Relaxed structures from a DFT study of Si3N4 (P63/m); β-Si3N4-type structure, in tension along [2-1-10]

They can include metastable forms, forms that only their symmetry keeps from distorting, and reference structures, such as a clean host or a free molecule. Many lattices were held, and may come from another functional.

The crystal (Si3N4), relaxed in r2SCAN with its tensile strain held at 1% and its other strains free:
{"group": "P2_1/m", "cell": {"a": 7.599, "b": 2.901, "c": 7.599, "beta": 119.3}, "sites": [["N", "2e", 0.032, 0.25, 0.331], ["N", "2e", 0.2972, 0.25, 0.9695], ["N", "2e", 0.3324, 0.75, 0.301], ["N", "2e", 0.3327, 0.75, 0.6673], ["Si", "2e", 0.1764, 0.75, 0.4078], ["Si", "2e", 0.2284, 0.75, 0.8251], ["Si", "2e", 0.4073, 0.25, 0.2312]]}

The crystal (Si3N4), relaxed in r2SCAN with its tensile strain held at 2.5% and its other strains free:
{"group": "P2_1/m", "cell": {"a": 7.591, "b": 2.897, "c": 7.594, "beta": 118.24}, "sites": [["N", "2e", 0.0295, 0.25, 0.7054], ["N", "2e", 0.3035, 0.25, 0.3351], ["N", "2e", 0.3318, 0.75, 0.033], ["N", "2e", 0.3318, 0.75, 0.6683], ["Si", "2e", 0.1742, 0.75, 0.7748], ["Si", "2e", 0.2319, 0.75, 0.4091], ["Si", "2e", 0.4102, 0.25, 0.1775]]}

The crystal (Si3N4), relaxed in r2SCAN with its tensile strain held at 5% and its other strains free:
{"group": "P2_1/m", "cell": {"a": 7.579, "b": 2.891, "c": 7.588, "beta": 116.48}, "sites": [["N", "2e", 0.0278, 0.25, 0.7093], ["N", "2e", 0.3068, 0.25, 0.3393], ["N", "2e", 0.331, 0.75, 0.6701], ["N", "2e", 0.3326, 0.75, 0.0345], ["Si", "2e", 0.1731, 0.75, 0.7796], ["Si", "2e", 0.2326, 0.75, 0.412], ["Si", "2e", 0.4134, 0.25, 0.179]]}

The crystal (Si3N4), relaxed in r2SCAN with its tensile strain held at 7.5% and its other strains free:
{"group": "P2_1/m", "cell": {"a": 7.566, "b": 2.887, "c": 7.588, "beta": 114.72}, "sites": [["N", "2e", 0.0264, 0.25, 0.7127], ["N", "2e", 0.3092, 0.25, 0.3429], ["N", "2e", 0.3306, 0.75, 0.672], ["N", "2e", 0.3331, 0.75, 0.0357], ["Si", "2e", 0.172, 0.75, 0.7839], ["Si", "2e", 0.2332, 0.75, 0.4148], ["Si", "2e", 0.4157, 0.25, 0.1799]]}

The crystal (Si3N4), relaxed in r2SCAN with its tensile strain held at 10% and its other strains free:
{"group": "P2_1/m", "cell": {"a": 7.561, "b": 2.883, "c": 7.592, "beta": 113.0}, "sites": [["N", "2e", 0.0252, 0.25, 0.7155], ["N", "2e", 0.311, 0.25, 0.3458], ["N", "2e", 0.3307, 0.75, 0.6738], ["N", "2e", 0.3333, 0.75, 0.0367], ["Si", "2e", 0.171, 0.75, 0.7875], ["Si", "2e", 0.2331, 0.75, 0.4169], ["Si", "2e", 0.4175, 0.25, 0.1802]]}

The crystal (Si3N4), relaxed in r2SCAN with its tensile strain held at 12.5% and its other strains free:
{"group": "P2_1/m", "cell": {"a": 7.554, "b": 2.88, "c": 7.603, "beta": 111.29}, "sites": [["N", "2e", 0.1665, 0.25, 0.9623], ["N", "2e", 0.1686, 0.25, 0.3245], ["N", "2e", 0.1885, 0.75, 0.652], ["N", "2e", 0.4753, 0.75, 0.2819], ["Si", "2e", 0.0816, 0.75, 0.82], ["Si", "2e", 0.2672, 0.25, 0.581], ["Si", "2e", 0.3295, 0.25, 0.2095]]}

The crystal (Si3N4), relaxed in r2SCAN with its tensile strain held at 15% and its other strains free:
{"group": "P2_1/m", "cell": {"a": 7.555, "b": 2.879, "c": 7.615, "beta": 109.61}, "sites": [["N", "2e", 0.1658, 0.25, 0.4615], ["N", "2e", 0.168, 0.25, 0.8229], ["N", "2e", 0.1881, 0.75, 0.1505], ["N", "2e", 0.4757, 0.75, 0.7797], ["Si", "2e", 0.0805, 0.75, 0.3207], ["Si", "2e", 0.2669, 0.25, 0.0791], ["Si", "2e", 0.3304, 0.25, 0.7074]]}

The crystal (Si3N4), relaxed in r2SCAN with its tensile strain held at 17.5% and its other strains free:
{"group": "P2_1/m", "cell": {"a": 7.561, "b": 2.879, "c": 7.631, "beta": 107.96}, "sites": [["N", "2e", 0.0243, 0.25, 0.7219], ["N", "2e", 0.3116, 0.25, 0.3506], ["N", "2e", 0.3334, 0.75, 0.6788], ["N", "2e", 0.3346, 0.75, 0.0391], ["Si", "2e", 0.1688, 0.75, 0.794], ["Si", "2e", 0.2336, 0.75, 0.4229], ["Si", "2e", 0.4198, 0.25, 0.178]]}

The crystal (Si3N4), relaxed in r2SCAN with its tensile strain held at 20% and its other strains free:
{"group": "P2_1/m", "cell": {"a": 7.578, "b": 2.877, "c": 7.639, "beta": 106.32}, "sites": [["N", "2e", 0.024, 0.25, 0.7241], ["N", "2e", 0.3133, 0.25, 0.3524], ["N", "2e", 0.334, 0.75, 0.6805], ["N", "2e", 0.3364, 0.75, 0.0399], ["Si", "2e", 0.1669, 0.75, 0.7946], ["Si", "2e", 0.2357, 0.75, 0.4258], ["Si", "2e", 0.4215, 0.25, 0.1765]]}

The crystal (Si3N4), relaxed in r2SCAN with its tensile strain held at 25% and its other strains free:
{"group": "P2_1/m", "cell": {"a": 7.66, "b": 2.887, "c": 7.679, "beta": 103.42}, "sites": [["N", "2e", 0.1168, 0.25, 0.1839], ["N", "2e", 0.2169, 0.25, 0.8717], ["N", "2e", 0.2785, 0.75, 0.5789], ["N", "2e", 0.4374, 0.75, 0.1696], ["Si", "2e", 0.0052, 0.75, 0.2016], ["Si", "2e", 0.3213, 0.25, 0.0992], ["Si", "2e", 0.3341, 0.25, 0.6883]]}

The crystal (Si3N4), relaxed in r2SCAN with its tensile strain held at 23.75% and its other strains free:
{"group": "P2_1/m", "cell": {"a": 7.643, "b": 2.886, "c": 7.661, "beta": 104.12}, "sites": [["N", "2e", 0.0702, 0.25, 0.2741], ["N", "2e", 0.3183, 0.25, 0.8791], ["N", "2e", 0.3327, 0.75, 0.5594], ["N", "2e", 0.3647, 0.75, 0.2116], ["Si", "2e", 0.1838, 0.75, 0.3297], ["Si", "2e", 0.2919, 0.75, 0.9866], ["Si", "2e", 0.4048, 0.25, 0.6782]]}

The crystal (Si3N4), relaxed in r2SCAN with its tensile strain held at 23.13% and its other strains free, with forces of up to 0.11 eV/Å left:
{"group": "P2_1/m", "cell": {"a": 7.603, "b": 2.877, "c": 7.645, "beta": 104.25}, "sites": [["N", "2e", 0.0256, 0.25, 0.2287], ["N", "2e", 0.3161, 0.25, 0.8554], ["N", "2e", 0.335, 0.75, 0.1829], ["N", "2e", 0.3405, 0.75, 0.5422], ["Si", "2e", 0.1641, 0.75, 0.2955], ["Si", "2e", 0.2426, 0.75, 0.9329], ["Si", "2e", 0.4239, 0.25, 0.6742]]}

The crystal (Si3N4), relaxed in r2SCAN with its tensile strain held at 22.5% and its other strains free:
{"group": "P2_1/m", "cell": {"a": 7.604, "b": 2.876, "c": 7.645, "beta": 104.71}, "sites": [["N", "2e", 0.1611, 0.25, 0.9577], ["N", "2e", 0.1635, 0.25, 0.3163], ["N", "2e", 0.1843, 0.75, 0.6442], ["N", "2e", 0.4729, 0.75, 0.2715], ["Si", "2e", 0.0776, 0.75, 0.8254], ["Si", "2e", 0.2564, 0.25, 0.5658], ["Si", "2e", 0.3347, 0.25, 0.2039]]}

The crystal (Si3N4), relaxed in r2SCAN with its tensile strain held at 23.13% and its other strains free:
{"group": "P2_1/m", "cell": {"a": 7.659, "b": 2.884, "c": 7.672, "beta": 104.72}, "sites": [["N", "2e", 0.0569, 0.25, 0.3351], ["N", "2e", 0.2301, 0.25, 0.9339], ["N", "2e", 0.2924, 0.75, 0.6396], ["N", "2e", 0.3756, 0.75, 0.3202], ["Si", "2e", 0.1746, 0.75, 0.8179], ["Si", "2e", 0.1773, 0.75, 0.4087], ["Si", "2e", 0.4801, 0.25, 0.2878]]}

The crystal (Si3N4), relaxed in r2SCAN with its tensile strain held at 21.6% and its other strains free:
{"group": "P2_1/m", "cell": {"a": 7.595, "b": 2.876, "c": 7.643, "beta": 105.29}, "sites": [["N", "2e", 0.1622, 0.25, 0.4591], ["N", "2e", 0.1648, 0.25, 0.8182], ["N", "2e", 0.1857, 0.75, 0.1462], ["N", "2e", 0.4746, 0.75, 0.7739], ["Si", "2e", 0.078, 0.75, 0.3247], ["Si", "2e", 0.2605, 0.25, 0.0701], ["Si", "2e", 0.3342, 0.25, 0.7049]]}

The crystal (Si3N4), relaxed in PBEsol with its tensile strain held at 1% and its other strains free:
{"group": "P2_1/m", "cell": {"a": 7.623, "b": 2.908, "c": 7.623, "beta": 119.29}, "sites": [["N", "2e", 0.0289, 0.25, 0.7015], ["N", "2e", 0.3024, 0.25, 0.3321], ["N", "2e", 0.3309, 0.75, 0.0304], ["N", "2e", 0.3325, 0.75, 0.6673], ["Si", "2e", 0.1735, 0.75, 0.77], ["Si", "2e", 0.233, 0.75, 0.4077], ["Si", "2e", 0.4083, 0.25, 0.1749]]}

The crystal (Si3N4), relaxed in PBEsol with its tensile strain held at 2.5% and its other strains free:
{"group": "P2_1/m", "cell": {"a": 7.615, "b": 2.903, "c": 7.616, "beta": 118.22}, "sites": [["N", "2e", 0.0279, 0.25, 0.7044], ["N", "2e", 0.3049, 0.25, 0.3349], ["N", "2e", 0.3317, 0.75, 0.6683], ["N", "2e", 0.3318, 0.75, 0.0315], ["Si", "2e", 0.1728, 0.75, 0.7733], ["Si", "2e", 0.2335, 0.75, 0.4094], ["Si", "2e", 0.4108, 0.25, 0.1761]]}

The crystal (Si3N4), relaxed in PBEsol with its tensile strain held at 5% and its other strains free:
{"group": "P2_1/m", "cell": {"a": 7.599, "b": 2.897, "c": 7.608, "beta": 116.43}, "sites": [["N", "2e", 0.0263, 0.25, 0.7086], ["N", "2e", 0.3082, 0.25, 0.339], ["N", "2e", 0.3307, 0.75, 0.6701], ["N", "2e", 0.3329, 0.75, 0.033], ["Si", "2e", 0.1717, 0.75, 0.7785], ["Si", "2e", 0.2343, 0.75, 0.4124], ["Si", "2e", 0.4142, 0.25, 0.1776]]}

The crystal (Si3N4), relaxed in PBEsol with its tensile strain held at 7.5% and its other strains free:
{"group": "P2_1/m", "cell": {"a": 7.588, "b": 2.891, "c": 7.607, "beta": 114.67}, "sites": [["N", "2e", 0.025, 0.25, 0.7121], ["N", "2e", 0.3107, 0.25, 0.3426], ["N", "2e", 0.3305, 0.75, 0.6717], ["N", "2e", 0.3334, 0.75, 0.0341], ["Si", "2e", 0.1709, 0.75, 0.7829], ["Si", "2e", 0.2341, 0.75, 0.4146], ["Si", "2e", 0.4167, 0.25, 0.1785]]}

The crystal (Si3N4), relaxed in PBEsol with its tensile strain held at 10% and its other strains free:
{"group": "P2_1/m", "cell": {"a": 7.579, "b": 2.888, "c": 7.606, "beta": 112.9}, "sites": [["N", "2e", 0.0239, 0.25, 0.7152], ["N", "2e", 0.3124, 0.25, 0.3453], ["N", "2e", 0.3303, 0.75, 0.6733], ["N", "2e", 0.334, 0.75, 0.0352], ["Si", "2e", 0.17, 0.75, 0.7867], ["Si", "2e", 0.2341, 0.75, 0.4167], ["Si", "2e", 0.419, 0.25, 0.1789]]}

The crystal (Si3N4), relaxed in PBEsol with its tensile strain held at 12.5% and its other strains free:
{"group": "P2_1/m", "cell": {"a": 7.574, "b": 2.885, "c": 7.609, "beta": 111.16}, "sites": [["N", "2e", 0.0233, 0.25, 0.718], ["N", "2e", 0.3135, 0.25, 0.3474], ["N", "2e", 0.3305, 0.75, 0.6747], ["N", "2e", 0.3347, 0.75, 0.036], ["Si", "2e", 0.1693, 0.75, 0.7898], ["Si", "2e", 0.2339, 0.75, 0.4185], ["Si", "2e", 0.4209, 0.25, 0.1788]]}

The crystal (Si3N4), relaxed in PBEsol with its tensile strain held at 15% and its other strains free:
{"group": "P2_1/m", "cell": {"a": 7.574, "b": 2.884, "c": 7.612, "beta": 109.42}, "sites": [["N", "2e", 0.0225, 0.25, 0.7197], ["N", "2e", 0.3135, 0.25, 0.3485], ["N", "2e", 0.3314, 0.75, 0.6764], ["N", "2e", 0.3349, 0.75, 0.0363], ["Si", "2e", 0.1681, 0.75, 0.7918], ["Si", "2e", 0.2339, 0.75, 0.4203], ["Si", "2e", 0.422, 0.25, 0.1777]]}

The crystal (Si3N4), relaxed in PBEsol with its tensile strain held at 17.5% and its other strains free:
{"group": "P2_1/m", "cell": {"a": 7.579, "b": 2.883, "c": 7.614, "beta": 107.68}, "sites": [["N", "2e", 0.0218, 0.25, 0.7216], ["N", "2e", 0.314, 0.25, 0.3494], ["N", "2e", 0.3322, 0.75, 0.6779], ["N", "2e", 0.3361, 0.75, 0.0363], ["Si", "2e", 0.1668, 0.75, 0.7931], ["Si", "2e", 0.2345, 0.75, 0.422], ["Si", "2e", 0.4236, 0.25, 0.176]]}

The crystal (Si3N4), relaxed in PBEsol with its tensile strain held at 22.5% and its other strains free, with forces of up to 0.16 eV/Å left:
{"group": "P2_1/m", "cell": {"a": 7.29, "b": 2.908, "c": 7.589, "beta": 102.21}, "sites": [["N", "2e", 0.0035, 0.25, 0.3625], ["N", "2e", 0.2687, 0.25, 0.9916], ["N", "2e", 0.3162, 0.75, 0.319], ["N", "2e", 0.3486, 0.75, 0.6874], ["Si", "2e", 0.1555, 0.75, 0.4643], ["Si", "2e", 0.2204, 0.75, 0.8524], ["Si", "2e", 0.3982, 0.25, 0.2407]]}

The crystal (Si3N4), relaxed in PBEsol with its tensile strain held at 21.25% and its other strains free:
{"group": "P2_1/m", "cell": {"a": 7.592, "b": 2.883, "c": 7.607, "beta": 105.03}, "sites": [["N", "2e", 0.0215, 0.25, 0.7253], ["N", "2e", 0.3153, 0.25, 0.3495], ["N", "2e", 0.3325, 0.75, 0.6786], ["N", "2e", 0.3407, 0.75, 0.0357], ["Si", "2e", 0.1641, 0.75, 0.794], ["Si", "2e", 0.2365, 0.75, 0.4237], ["Si", "2e", 0.4279, 0.25, 0.1725]]}

The crystal (Si3N4), relaxed in PBEsol with its tensile strain held at 21.25% and its other strains free:
{"group": "P2_1/m", "cell": {"a": 7.281, "b": 2.908, "c": 7.577, "beta": 103.03}, "sites": [["N", "2e", 0.0036, 0.25, 0.3617], ["N", "2e", 0.2681, 0.25, 0.9899], ["N", "2e", 0.3163, 0.75, 0.3189], ["N", "2e", 0.3486, 0.75, 0.6866], ["Si", "2e", 0.156, 0.75, 0.4647], ["Si", "2e", 0.2197, 0.75, 0.8502], ["Si", "2e", 0.3968, 0.25, 0.2402]]}

The crystal (Si3N4), relaxed in PBEsol with its tensile strain held at 20.62% and its other strains free:
{"group": "P2_1/m", "cell": {"a": 7.588, "b": 2.883, "c": 7.61, "beta": 105.48}, "sites": [["N", "2e", 0.0216, 0.25, 0.7248], ["N", "2e", 0.315, 0.25, 0.3496], ["N", "2e", 0.3325, 0.75, 0.6785], ["N", "2e", 0.3398, 0.75, 0.0359], ["Si", "2e", 0.1647, 0.75, 0.794], ["Si", "2e", 0.236, 0.75, 0.4235], ["Si", "2e", 0.4271, 0.25, 0.1732]]}

The crystal (Si3N4), relaxed in PBEsol with its tensile strain held at 20.93% and its other strains free:
{"group": "P2_1/m", "cell": {"a": 7.593, "b": 2.883, "c": 7.595, "beta": 105.19}, "sites": [["N", "2e", 0.0213, 0.25, 0.7253], ["N", "2e", 0.3156, 0.25, 0.3485], ["N", "2e", 0.3315, 0.75, 0.6775], ["N", "2e", 0.3418, 0.75, 0.035], ["Si", "2e", 0.1638, 0.75, 0.7937], ["Si", "2e", 0.2368, 0.75, 0.4228], ["Si", "2e", 0.4293, 0.25, 0.1722]]}

The crystal (Si3N4), relaxed in PBEsol with its tensile strain held at 20.31% and its other strains free:
{"group": "P2_1/m", "cell": {"a": 7.587, "b": 2.883, "c": 7.611, "beta": 105.7}, "sites": [["N", "2e", 0.0216, 0.25, 0.7245], ["N", "2e", 0.3149, 0.25, 0.3496], ["N", "2e", 0.3324, 0.75, 0.6785], ["N", "2e", 0.3394, 0.75, 0.036], ["Si", "2e", 0.1649, 0.75, 0.794], ["Si", "2e", 0.2358, 0.75, 0.4233], ["Si", "2e", 0.4267, 0.25, 0.1736]]}

The crystal (Si3N4), relaxed in PBEsol with its tensile strain held at 20% and its other strains free:
{"group": "P2_1/m", "cell": {"a": 7.584, "b": 2.884, "c": 7.593, "beta": 105.8}, "sites": [["N", "2e", 0.0214, 0.25, 0.7251], ["N", "2e", 0.3148, 0.25, 0.348], ["N", "2e", 0.3314, 0.75, 0.6772], ["N", "2e", 0.3407, 0.75, 0.0347], ["Si", "2e", 0.1647, 0.75, 0.7939], ["Si", "2e", 0.2359, 0.75, 0.4219], ["Si", "2e", 0.4283, 0.25, 0.1729]]}

The crystal (Si3N4), relaxed in RPBE with its tensile strain held at 1% and its other strains free:
{"group": "P2_1/m", "cell": {"a": 7.692, "b": 2.935, "c": 7.693, "beta": 119.3}, "sites": [["N", "2e", 0.1674, 0.25, 0.8327], ["N", "2e", 0.1693, 0.25, 0.4678], ["N", "2e", 0.1996, 0.75, 0.1681], ["N", "2e", 0.4693, 0.75, 0.7967], ["Si", "2e", 0.0922, 0.75, 0.3236], ["Si", "2e", 0.269, 0.25, 0.0928], ["Si", "2e", 0.3249, 0.25, 0.7282]]}

The crystal (Si3N4), relaxed in RPBE with its tensile strain held at 2.5% and its other strains free:
{"group": "P2_1/m", "cell": {"a": 7.686, "b": 2.931, "c": 7.687, "beta": 118.25}, "sites": [["N", "2e", 0.0297, 0.25, 0.7059], ["N", "2e", 0.3027, 0.25, 0.3345], ["N", "2e", 0.3316, 0.75, 0.0331], ["N", "2e", 0.3319, 0.75, 0.6682], ["Si", "2e", 0.1744, 0.75, 0.7748], ["Si", "2e", 0.2315, 0.75, 0.4089], ["Si", "2e", 0.4101, 0.25, 0.1775]]}

The crystal (Si3N4), relaxed in RPBE with its tensile strain held at 5% and its other strains free:
{"group": "P2_1/m", "cell": {"a": 7.675, "b": 2.925, "c": 7.684, "beta": 116.51}, "sites": [["N", "2e", 0.0282, 0.25, 0.7097], ["N", "2e", 0.3059, 0.25, 0.3384], ["N", "2e", 0.3312, 0.75, 0.6699], ["N", "2e", 0.3326, 0.75, 0.0344], ["Si", "2e", 0.1734, 0.75, 0.7794], ["Si", "2e", 0.2322, 0.75, 0.4116], ["Si", "2e", 0.4132, 0.25, 0.1788]]}

The crystal (Si3N4), relaxed in RPBE with its tensile strain held at 7.5% and its other strains free:
{"group": "P2_1/m", "cell": {"a": 7.669, "b": 2.919, "c": 7.685, "beta": 114.79}, "sites": [["N", "2e", 0.167, 0.25, 0.4646], ["N", "2e", 0.169, 0.25, 0.8284], ["N", "2e", 0.1919, 0.75, 0.1582], ["N", "2e", 0.473, 0.75, 0.7871], ["Si", "2e", 0.0846, 0.75, 0.3205], ["Si", "2e", 0.2678, 0.25, 0.0862], ["Si", "2e", 0.3274, 0.25, 0.7167]]}

The crystal (Si3N4), relaxed in RPBE with its tensile strain held at 10% and its other strains free:
{"group": "P2_1/m", "cell": {"a": 7.665, "b": 2.916, "c": 7.688, "beta": 113.07}, "sites": [["N", "2e", 0.1664, 0.25, 0.4636], ["N", "2e", 0.1691, 0.25, 0.8269], ["N", "2e", 0.1902, 0.75, 0.1557], ["N", "2e", 0.4741, 0.75, 0.7842], ["Si", "2e", 0.0826, 0.75, 0.3203], ["Si", "2e", 0.2676, 0.25, 0.0842], ["Si", "2e", 0.3283, 0.25, 0.7134]]}

The crystal (Si3N4), relaxed in RPBE with its tensile strain held at 12.5% and its other strains free:
{"group": "P2_1/m", "cell": {"a": 7.666, "b": 2.913, "c": 7.697, "beta": 111.39}, "sites": [["N", "2e", 0.0254, 0.25, 0.7183], ["N", "2e", 0.3108, 0.25, 0.3464], ["N", "2e", 0.3313, 0.75, 0.6745], ["N", "2e", 0.3342, 0.75, 0.0372], ["Si", "2e", 0.171, 0.75, 0.7892], ["Si", "2e", 0.2324, 0.75, 0.4175], ["Si", "2e", 0.4189, 0.25, 0.1795]]}

The crystal (Si3N4), relaxed in RPBE with its tensile strain held at 15% and its other strains free:
{"group": "P2_1/m", "cell": {"a": 7.672, "b": 2.913, "c": 7.707, "beta": 109.73}, "sites": [["N", "2e", 0.1656, 0.25, 0.4623], ["N", "2e", 0.1677, 0.25, 0.8237], ["N", "2e", 0.1891, 0.75, 0.1524], ["N", "2e", 0.4752, 0.75, 0.7802], ["Si", "2e", 0.0803, 0.75, 0.3217], ["Si", "2e", 0.2673, 0.25, 0.0806], ["Si", "2e", 0.3301, 0.25, 0.7092]]}

The crystal (Si3N4), relaxed in RPBE with its tensile strain held at 17.5% and its other strains free:
{"group": "P2_1/m", "cell": {"a": 7.683, "b": 2.911, "c": 7.72, "beta": 108.09}, "sites": [["N", "2e", 0.1645, 0.25, 0.9618], ["N", "2e", 0.1667, 0.25, 0.322], ["N", "2e", 0.1886, 0.75, 0.6512], ["N", "2e", 0.4755, 0.75, 0.2784], ["Si", "2e", 0.0793, 0.75, 0.8232], ["Si", "2e", 0.2665, 0.25, 0.5787], ["Si", "2e", 0.3312, 0.25, 0.2081]]}

The crystal (Si3N4), relaxed in RPBE with its tensile strain held at 20% and its other strains free:
{"group": "P2_1/m", "cell": {"a": 7.698, "b": 2.912, "c": 7.731, "beta": 106.46}, "sites": [["N", "2e", 0.163, 0.25, 0.4613], ["N", "2e", 0.1656, 0.25, 0.8205], ["N", "2e", 0.1885, 0.75, 0.1506], ["N", "2e", 0.4755, 0.75, 0.7768], ["Si", "2e", 0.0783, 0.75, 0.3251], ["Si", "2e", 0.2651, 0.25, 0.0766], ["Si", "2e", 0.3326, 0.25, 0.7078]]}

The crystal (Si3N4), relaxed in RPBE with its tensile strain held at 22.5% and its other strains free:
{"group": "P2_1/m", "cell": {"a": 7.72, "b": 2.911, "c": 7.722, "beta": 104.74}, "sites": [["N", "2e", 0.1485, 0.25, 0.1842], ["N", "2e", 0.1805, 0.25, 0.8339], ["N", "2e", 0.2269, 0.75, 0.5244], ["N", "2e", 0.4604, 0.75, 0.1578], ["Si", "2e", 0.0707, 0.75, 0.2574], ["Si", "2e", 0.2914, 0.25, 0.6632], ["Si", "2e", 0.3281, 0.25, 0.0743]]}

The crystal (Si3N4), relaxed in RPBE with its tensile strain held at 23.13% and its other strains free:
{"group": "P2_1/m", "cell": {"a": 7.716, "b": 2.911, "c": 7.732, "beta": 104.32}, "sites": [["N", "2e", 0.1478, 0.25, 0.1828], ["N", "2e", 0.1807, 0.25, 0.834], ["N", "2e", 0.2281, 0.75, 0.5252], ["N", "2e", 0.4602, 0.75, 0.156], ["Si", "2e", 0.0678, 0.75, 0.2536], ["Si", "2e", 0.2908, 0.25, 0.6621], ["Si", "2e", 0.3294, 0.25, 0.0732]]}

The crystal (Si3N4), relaxed in RPBE with its tensile strain held at 21.38% and its other strains free:
{"group": "P2_1/m", "cell": {"a": 7.719, "b": 2.91, "c": 7.731, "beta": 105.59}, "sites": [["N", "2e", 0.1607, 0.25, 0.4604], ["N", "2e", 0.1652, 0.25, 0.8199], ["N", "2e", 0.1864, 0.75, 0.1488], ["N", "2e", 0.4741, 0.75, 0.7748], ["Si", "2e", 0.077, 0.75, 0.3263], ["Si", "2e", 0.261, 0.25, 0.0728], ["Si", "2e", 0.3339, 0.25, 0.7081]]}
